Relaxed structures: amorphous As41Te26Se20S13

A learned potential made each cell by melting and quenching, and DFT then relaxed it at 0 K.

A cell of the glass, with its volume free (As40S13Se20Te26), relaxed in r2SCAN+rVV10:
99
Lattice="14.396 0 0 0 14.396 0 0 0 14.396" pbc="T T T"
As 0.479 11.945 0.003
S 0.939 8.196 0.082
As 9.719 13.626 0.481
As 7.811 3.468 0.561
S 11.295 11.984 0.61
As 5.439 0.351 0.786
S 2.008 2.006 0.929
Se 2.635 12.614 0.951
As 13.41 8.855 1.092
As 11.962 5.799 1.229
Se 12.856 3.611 1.285
Te 4.686 6.867 1.256
Te 7.371 7.327 1.54
Se 14.304 10.868 2.063
Se 5.721 11.335 2.232
As 8.611 12.437 2.333
Te 1.86 4.923 2.432
Se 10.324 9.285 2.502
As 4.459 4.567 2.584
S 5.195 1.422 2.742
S 10.25 5.608 2.671
As 10.928 11.603 2.833
As 3.765 10.199 3.067
Te 12.882 0.345 3.23
As 10.453 3.443 3.366
As 1.849 7.352 3.444
Te 13.643 7.521 3.396
Se 8.279 14.367 3.707
As 7.001 10.014 3.974
As 2.246 0.27 4.093
As 5.898 14.12 4.13
S 5.123 8.762 4.239
Te 8.035 3.369 4.442
As 0.277 1.797 4.507
S 1.36 12.652 4.617
As 10.643 8.457 4.819
Se 4.774 4.831 4.998
As 3.446 11.789 5.009
Se 11.916 3.983 5.2
Se 8.299 7.574 5.203
As 2.439 4.585 5.654
S 1.882 6.793 5.663
As 12.31 13.926 5.702
As 5.851 1.372 6.025
S 10.539 10.262 5.987
Se 2.741 9.886 6.295
Se 10.327 0.749 6.367
Te 3.212 1.007 6.432
Te 6.402 11.043 6.375
S 13.582 10.846 6.618
Se 13.988 0.963 6.681
As 8.33 12.751 6.849
Te 8.623 4.05 7.076
As 11.041 2.903 7.19
As 8.433 8.654 7.37
Te 13.979 5.613 7.618
As 1.203 11.168 7.602
Te 6.224 7.095 7.681
As 13.317 8.843 7.671
Se 6.827 0.025 7.811
S 10.197 7.34 8.307
Te 2.276 5.049 8.354
Te 5.199 3.459 8.796
Se 0.8 9.274 9.096
As 11.38 8.962 9.318
Te 9.184 12.107 9.261
As 3.2 13.041 9.454
Te 12.354 4.967 9.737
Se 4.198 10.829 9.812
As 7.748 10.003 10.038
Te 10.292 1.17 10.141
S 13.99 1.862 10.227
Te 8.616 4.996 10.202
Te 3.279 2.079 10.304
Te 5.448 7.315 10.312
Te 0.893 12.575 10.764
As 6.084 4.847 10.921
Se 4.559 14.364 10.98
Te 12.807 7.618 11.118
As 6.071 11.541 11.121
Se 1.283 5.434 11.235
As 8.5 2.591 11.337
As 12.227 2.273 11.604
As 0.693 0.592 11.764
Se 9.037 9.477 11.969
Se 13.007 10.062 12.421
Te 3.219 5.502 12.878
As 0.965 9.875 12.946
Se 8.319 12.984 13.013
S 5.785 10.44 13.08
Te 12.929 0.25 13.223
As 1.869 3.132 13.348
Te 13.972 4.417 13.319
Te 10.24 5.577 13.283
As 9.803 2.975 13.45
Te 5.763 2.494 13.669
As 7.897 10.707 13.773
As 7.594 5.72 13.888
As 3.082 0.262 14.203

A cell of the glass, with its volume free (As42S13Se20Te26), relaxed in r2SCAN+rVV10:
101
Lattice="14.4185 0 0 0 14.4185 0 0 0 14.4185" pbc="T T T"
As 12.571 12.318 0.149
As 3.801 4.363 0.355
S 10.386 5.579 0.615
Te 0.639 11.442 0.579
As 0.077 6.06 0.771
Te 3.598 14.222 0.773
As 8.25 4.66 0.858
As 4.707 7.856 1.148
Se 12.696 0.103 1.211
Se 9.422 2.602 1.595
As 10.415 7.577 1.632
Te 6.562 11.835 1.562
Te 1.897 1.73 1.715
Te 5.651 3.009 1.782
Te 13.746 3.747 1.895
Te 7.206 8.252 1.988
Te 7.91 14.203 2.207
Te 1.935 6.316 2.849
As 14.165 10.25 2.758
As 14.311 13.859 2.932
Se 12.332 6.961 2.971
Te 7.449 5.75 3.163
As 3.079 12.104 3.223
As 11.552 1.631 3.849
Te 2.161 9.732 3.817
As 5.42 11.645 3.933
S 13.222 11.995 3.869
As 0.608 4.486 4.094
Te 2.87 2.828 4.367
S 13.676 1.017 4.481
Te 5.905 14.254 4.544
As 12.403 8.679 4.682
Se 11.417 3.757 5.061
Se 2.278 13.489 5.069
Te 7.482 2.581 5.175
Te 9.864 7.878 5.171
Se 10.181 0.535 5.513
Te 8.903 11.836 5.591
As 7.833 9.437 5.779
Te 5.49 4.3 5.918
Se 13.857 7.276 5.969
Te 4.124 8.02 6.575
As 1.417 11.805 6.565
As 6.747 12.886 6.698
As 1.925 1.984 6.787
As 10.091 2.728 6.821
As 12.723 13.122 6.849
Se 12.416 10.717 7.113
As 11.896 6.198 7.289
As 6.539 7.188 7.476
Se 3.976 1.053 7.607
S 3.364 11.65 7.737
Te 9.058 5.424 7.793
As 2.509 4.196 7.853
S 0.347 13.319 7.893
Se 7.67 0.273 7.99
S 7.502 9.183 8.012
As 4.79 3.254 8.248
As 12.167 2.327 8.323
As 1.059 9.045 8.416
Se 13.232 4.477 8.457
As 10.569 11.418 8.502
As 3.509 9.555 8.596
S 11.439 13.495 8.734
S 12.165 7.82 8.889
S 5.71 6.527 9.518
S 1.153 7.071 9.514
As 10.211 8.216 10.01
S 7.321 11.601 10.059
Se 2.031 3.726 10.186
As 0.596 1.817 10.326
As 9.297 4.973 10.293
As 7.766 13.814 10.303
As 8.917 2.533 10.351
Te 0.433 10.457 10.532
Se 11.261 2.094 10.592
Se 5.508 0.029 10.906
Te 11.216 10.472 10.897
Se 1.95 14.279 10.917
As 7.049 5.686 11.142
As 14.377 7.891 11.304
S 3.688 11.391 11.63
As 4.992 9.614 12.138
As 10.425 7.063 12.249
As 7.077 11.172 12.264
Se 12.992 13.04 12.328
Te 13.37 5.177 12.411
Se 8.016 7.571 12.387
As 5.175 12.823 12.632
Se 8.241 2.726 12.665
Te 4.327 2.84 12.675
Te 14.377 2.189 12.888
Se 1.704 7.857 12.955
As 0.773 14.024 12.966
As 1.432 5.435 13.231
As 10.112 1.707 13.854
Se 5.14 6.205 13.874
Te 11.2 8.984 13.881
Te 9.258 13.634 14.047
As 5.657 1.242 14.286
S 4.423 9.764 14.376

A cell of the glass, with its volume free (As40S13Se20Te26), relaxed in r2SCAN+rVV10:
99
Lattice="14.3851 0 0 0 14.3851 0 0 0 14.3851" pbc="T T T"
S 4.747 9.405 0.103
As 8.674 4.735 0.189
As 12.356 1.5 0.431
S 5.718 12.601 0.446
Te 8.627 8.582 0.724
As 3.921 7.397 0.809
S 2.164 3.035 0.911
As 12.276 10.567 1.248
S 2.184 12.401 1.202
Se 9.187 12.488 1.169
Te 7.01 1.753 1.281
As 3.957 13.987 1.294
S 11.749 3.471 1.443
Te 0.496 6.154 1.419
S 14.176 0.829 1.645
As 6.053 6.384 1.66
As 0.265 10.085 1.921
As 4.565 10.505 2.095
Te 11.621 8.217 2.245
As 7.026 12.76 2.31
As 13.593 4.104 2.617
Se 4.929 4.361 2.554
As 10.365 13.868 2.766
Se 6.867 10.402 2.924
As 8.91 2.208 3.03
As 14.119 7.976 3.129
Te 3.434 8.286 3.23
Te 12.398 12.249 3.283
S 4.237 13.74 3.385
Se 8.598 4.477 3.765
Se 12.352 5.507 4.128
As 1.77 2.796 4.468
Se 7.309 7.509 4.698
S 9.21 13.535 4.732
As 7.738 0.903 4.846
Se 2.08 5.17 4.789
As 4.499 4.812 4.888
Te 9.959 9.186 4.864
As 10.624 4.03 5.052
Se 4.003 2.495 5.5
Te 2.151 11.677 5.638
Te 4.672 10.527 6.014
Te 12.09 10.565 6.022
S 0.145 2.763 6.062
As 7.665 9.286 6.287
As 7.885 5.977 6.61
Se 8.722 2.083 6.747
Se 10.325 5.704 6.74
S 2.072 7.673 6.84
Se 5.86 12.662 6.878
As 0.076 6.595 7.058
As 6.616 2.928 7.599
As 0.976 4.183 7.628
Se 2.495 0.26 7.727
Te 12.503 14.102 7.825
S 7.93 7.757 7.995
Te 0.895 11.07 7.984
As 11.872 2.466 8.132
Se 4.267 5.479 8.179
Te 11.52 8.996 8.335
As 7.37 11.68 8.473
S 8.671 13.512 8.814
As 2.991 7.407 8.921
As 10.63 12.375 8.937
Se 6.055 1.06 9.005
As 5.051 8.819 9.035
As 3.718 1.699 9.238
Se 7.638 4.465 9.215
Se 13.792 3.265 9.316
Te 13.769 7.769 9.318
As 1.601 13.233 9.407
Se 10.343 2.113 9.922
As 13.836 14.253 10.084
As 5.407 4.945 10.229
Te 3.875 10.836 10.248
As 11.538 5.561 10.767
Te 6.232 12.156 10.841
As 13.335 12.021 11.124
Te 9.248 6.807 11.238
Te 5.51 7.383 11.238
Te 10.024 10.206 11.367
As 10.981 12.713 11.369
Te 3.277 0.395 11.509
Te 2.061 3.929 11.544
As 11.063 3.366 11.893
Te 1.062 6.443 11.896
As 8.649 3.424 12.457
Te 5.067 2.071 12.842
Te 12.852 6.279 12.994
Te 7.759 10.253 12.974
Se 13.807 2.317 13.052
Se 13.996 12.772 13.319
As 1.785 11.627 13.527
Te 8.765 1.044 13.666
As 3.492 3.979 13.749
As 9.921 6.723 13.76
S 6.555 5.391 14.07
Se 0.982 9.39 14.127
As 1.196 1.219 14.303

A cell of the glass, with its volume free (As42S13Se20Te26), relaxed in r2SCAN+rVV10:
101
Lattice="14.4218 0 0 0 14.4218 0 0 0 14.4218" pbc="T T T"
Te 6.883 12.575 0.01
As 1.116 14.392 0.024
Te 2.824 8.781 0.203
S 9.114 2.728 0.289
Se 4.167 4.922 0.838
Se 3.852 13.535 0.987
As 13.175 5.408 1.16
S 13.777 8.881 1.223
Se 8.278 6.188 1.315
Te 5.13 7.817 1.31
Se 6.737 9.948 1.623
Se 11.659 1.117 1.66
As 7.641 3.845 1.653
Se 0.94 5.728 2.127
As 1.217 8.2 2.245
As 13.686 0.643 2.811
Se 2.813 2.196 2.83
Te 10.563 10.759 2.853
S 13.953 12.819 2.884
As 4.581 3.858 3.012
As 5.681 11.382 3.244
As 7.684 12.907 3.213
As 3.916 0.07 3.268
Te 6.42 0.876 3.306
As 9.848 1.177 3.256
Te 11.069 6.785 3.456
S 10.069 3.363 3.954
As 13.781 3.821 4.188
Se 3.46 5.573 4.312
As 12.458 12.013 4.38
S 6.428 7.956 4.615
As 10.007 8.939 4.63
As 3.26 9.656 4.592
As 13.717 9.904 4.76
As 12.911 1.494 5.018
S 6.767 4.767 5.14
Se 10.718 0.186 5.247
As 5.641 9.966 5.314
Te 12.675 5.773 5.525
Te 2.414 11.977 5.699
As 5.222 6.412 5.786
Te 8.334 12.681 5.779
As 0.835 1.136 5.941
Se 0.867 3.587 6.044
As 9.36 3.112 6.089
As 8.606 5.506 6.231
Se 2.625 8.064 6.165
As 11.897 9.144 6.248
Te 5.685 12.781 6.704
As 0.487 10.628 6.831
Te 5.221 1.06 7.066
S 11.272 11.075 7.211
Te 13.32 12.76 7.359
Te 11.569 3.325 7.556
Te 8.072 9.884 8.02
Se 0.658 0.441 8.141
Se 2.805 5.223 8.316
S 7.963 5.517 8.424
As 5.802 8.572 8.534
As 8.683 0.58 8.569
Te 11.286 0.827 8.78
As 6.632 3.69 8.779
Te 3.831 10.14 9.106
As 14.385 7.859 9.357
As 11.959 8.506 9.545
Te 3.982 0.804 9.57
S 14.165 3.942 9.732
Se 11.469 6.152 9.668
As 4.115 6.306 10.012
As 8.932 8.312 9.992
Te 9.035 12.788 10.012
As 1.936 3.803 10.118
Se 8.095 2.327 10.164
Te 14.152 11.594 10.544
As 13.605 5.908 10.748
Se 5.529 4.456 10.786
As 5.516 13.472 10.769
As 6.573 8.096 10.869
Te 0.811 9.184 11.452
S 9.594 9.725 11.63
As 4.155 10.365 11.734
Te 2.329 5.738 11.937
As 11.803 9.35 11.918
Se 6.535 10.236 11.931
S 3.836 12.59 11.998
Te 10.38 14.061 12.141
Se 8.96 5.263 12.172
Se 11.845 3.38 12.461
Te 2.598 1.342 12.666
Te 6.655 0.49 12.813
Se 13.472 0.171 13.071
As 13.472 12.2 13.084
S 11.566 7.532 13.335
As 7.178 6.174 13.535
Te 14.057 3.6 13.812
As 10.352 4.533 13.973
As 13.69 7.276 13.995
S 1.148 12.19 14.007
As 6.081 3.975 14.12
Te 9.719 12.346 14.15
As 4.57 1.209 14.382

A cell of the glass, with its volume free (As40S13Se20Te26), relaxed in r2SCAN+rVV10:
99
Lattice="14.4333 0 0 0 14.4333 0 0 0 14.4333" pbc="T T T"
Se 6.937 5.846 0.017
As 11.936 1.129 0.519
Se 11.144 12.162 0.515
As 13.165 13.45 0.733
Te 13.963 2.734 0.997
As 9.024 6.673 1.029
Se 1.45 11.262 1.013
Te 4.814 9.078 1.132
As 4.892 6.416 1.186
Se 4.448 3.117 1.505
As 6.98 3.139 1.478
As 8.919 0.004 1.684
Te 9.984 4.31 1.719
As 2.44 13.341 1.734
Te 8.674 10.018 2.07
S 10.811 1.065 2.486
S 7.29 1.156 2.7
Te 12.64 9.592 2.81
Te 4.752 12.654 2.821
As 8.729 7.692 3.327
Se 5.76 6.352 3.453
Se 1.986 7.317 3.479
As 13.894 2.533 3.598
As 2.025 4.949 3.7
As 1.78 1.659 3.829
As 6.56 4.082 3.757
Te 0.949 13.62 3.894
Te 11.375 7.462 3.952
S 14.261 4.723 4.081
Te 7.966 11.896 4.114
As 11.908 11.703 4.208
Te 9.098 4.575 4.336
As 3.425 11.124 4.513
Se 4.983 9.258 4.657
As 9.932 10.65 5.325
As 3.274 7.718 5.486
S 13.212 11.157 6.001
Te 5.404 0.806 6.232
Te 3.209 4.648 6.156
Se 12.391 0.203 6.324
Te 1.819 2.24 6.412
Se 1.636 9.202 6.404
Te 7.135 6.073 6.794
Te 4.408 11.784 6.821
Te 7.708 13.729 6.83
As 8.069 8.508 6.982
As 6.705 3.001 7.245
S 12.57 3.34 7.205
As 10.682 6.114 7.446
Se 10.058 11.896 7.429
Te 9.047 1.859 7.508
As 2.45 13.351 7.544
As 14.125 5.016 7.563
As 12.434 12.555 7.555
S 10.039 8.153 8.107
As 13.287 1.449 8.209
As 3.895 0.712 8.518
Se 12.669 6.502 8.797
As 1.376 8.641 8.808
As 4.713 7.574 8.874
Te 9.3 4.505 9.135
Te 6.639 9.343 9.072
Se 0.331 10.783 9.237
Se 5.999 2.913 9.538
Te 1.421 4.635 9.548
As 2.278 12.191 9.725
Se 11.546 1.145 9.921
S 3.324 9.119 9.861
Se 5.211 13.643 9.85
As 11.575 3.534 10.21
As 7.031 0.742 10.306
Se 8.268 12.408 10.538
S 1.182 14.014 10.516
Te 5.837 6.507 11.022
As 9.588 9.355 11.142
Se 11.702 10.638 11.271
Te 0.31 7.926 11.823
Te 3.757 2.551 11.873
Te 0.245 3.722 11.923
S 10.295 7.382 11.975
As 12.768 5.571 12.211
Te 3.708 5.311 12.288
Se 11.027 3.814 12.527
As 6.477 1.679 12.619
As 10.247 13.027 12.809
As 1.377 13.923 12.789
S 3.975 11.363 12.856
As 7.994 12.017 12.853
S 13.579 13.596 12.933
As 4.236 9.093 13.01
As 13.079 9.671 12.959
As 1.737 11.439 13.049
S 8.469 9.804 13.055
Te 9.028 0.968 13.546
Se 2.041 8.242 13.731
Se 5.23 0.015 13.82
As 11.315 8.114 13.91
As 3.484 1.608 14.388
S 12.604 6.304 14.371

A cell of the glass, with its volume free (As42S13Se20Te26), relaxed in r2SCAN+rVV10:
101
Lattice="14.4103 0 0 0 14.4103 0 0 0 14.4103" pbc="T T T"
Te 0.056 10.063 0.012
Te 3.147 10.29 0.076
As 5.772 4.854 0.156
Se 2.368 6.466 0.325
Te 6.024 10.104 0.256
Se 12.723 4.891 0.388
As 0.879 13.575 0.443
Te 14.02 1.501 0.468
Se 2.98 0.28 0.847
As 11.536 8.939 1.001
As 7.177 1.93 1.25
Se 10.864 11.301 1.192
As 1.875 2.309 1.593
As 10.609 4.806 1.642
S 7.765 14.242 2.022
S 4.897 5.676 2.07
Se 9.498 8.224 2.055
Se 10.663 2.413 2.243
As 13.498 6.37 2.163
S 5.267 2.108 2.485
Se 3.128 10.821 2.61
Se 0.874 5.113 3.197
As 0.927 10.171 3.418
Te 6.807 11.215 3.495
As 5.355 4.068 3.606
Se 11.687 5.662 3.619
Te 7.925 4.771 3.736
Se 1.558 1.565 3.956
As 9.026 2.322 3.981
As 6.76 8.599 4.033
As 9.988 9.684 3.979
Te 10.937 14.097 4.225
As 13.779 2.474 4.345
Te 14.407 12.432 4.567
Se 12.172 8.889 4.705
Te 3.786 13.515 4.657
As 0.687 6.553 5.228
S 8.661 8.349 5.265
Te 2.574 9.473 5.314
As 12.95 0.5 5.705
As 5.751 12.123 5.726
S 7.185 13.879 5.84
Se 5.476 8.258 6.044
Te 9.871 3.729 6.054
Te 2.848 5.32 6.088
Te 10.262 12.146 6.088
As 12.572 10.673 6.372
As 1.991 12.652 6.371
S 13.484 5.524 6.45
Se 5.365 2.213 6.559
As 14.292 3.436 6.621
Se 1.539 0.484 7.225
Te 0.569 8.928 7.352
Te 11.951 2.376 7.474
As 7.07 9.237 7.606
Te 10.432 6.988 7.676
As 6.573 0.485 7.774
As 5.326 3.962 8.188
Te 11.048 9.586 8.515
As 4.69 13.366 8.528
As 2.02 5.253 8.609
Te 7.88 6.892 8.625
Te 8.299 12.239 8.98
Se 5.243 9.876 9.106
Te 13.01 12.343 9.119
S 3.328 3.507 9.203
Te 3.554 7.179 9.536
As 1.246 14.146 9.518
As 11.235 14.183 9.528
Se 8.907 3.253 9.619
S 14.379 1.539 10.025
Te 13.578 8.611 10.024
As 5.971 11.974 10.136
As 6.556 2.913 10.153
Te 3.794 0.461 10.416
Te 12.719 6.062 10.464
As 1.706 8.15 11.069
As 9.487 13.232 11.103
S 6.213 4.863 11.315
Se 2.471 10.395 11.315
As 12.717 0.679 11.367
S 7.841 9.187 11.528
S 11.813 2.783 11.61
As 9.61 2.235 11.747
Te 0.816 4.596 11.693
As 10.753 11.234 11.76
As 8.313 5.549 11.993
As 0.274 11.284 12.125
S 1.197 13.302 12.613
As 6.095 8.335 12.728
Se 2.83 3.331 13.008
As 3.86 5.471 13.076
As 0.713 6.854 13.113
Se 10.872 8.273 13.193
As 9.139 9.99 13.181
S 9.046 3.845 13.284
Te 6.509 0.771 13.358
As 11.864 12.408 13.716
As 7.415 6.656 14.053
Se 10.508 14.396 14.085
As 8.22 13.422 14.373
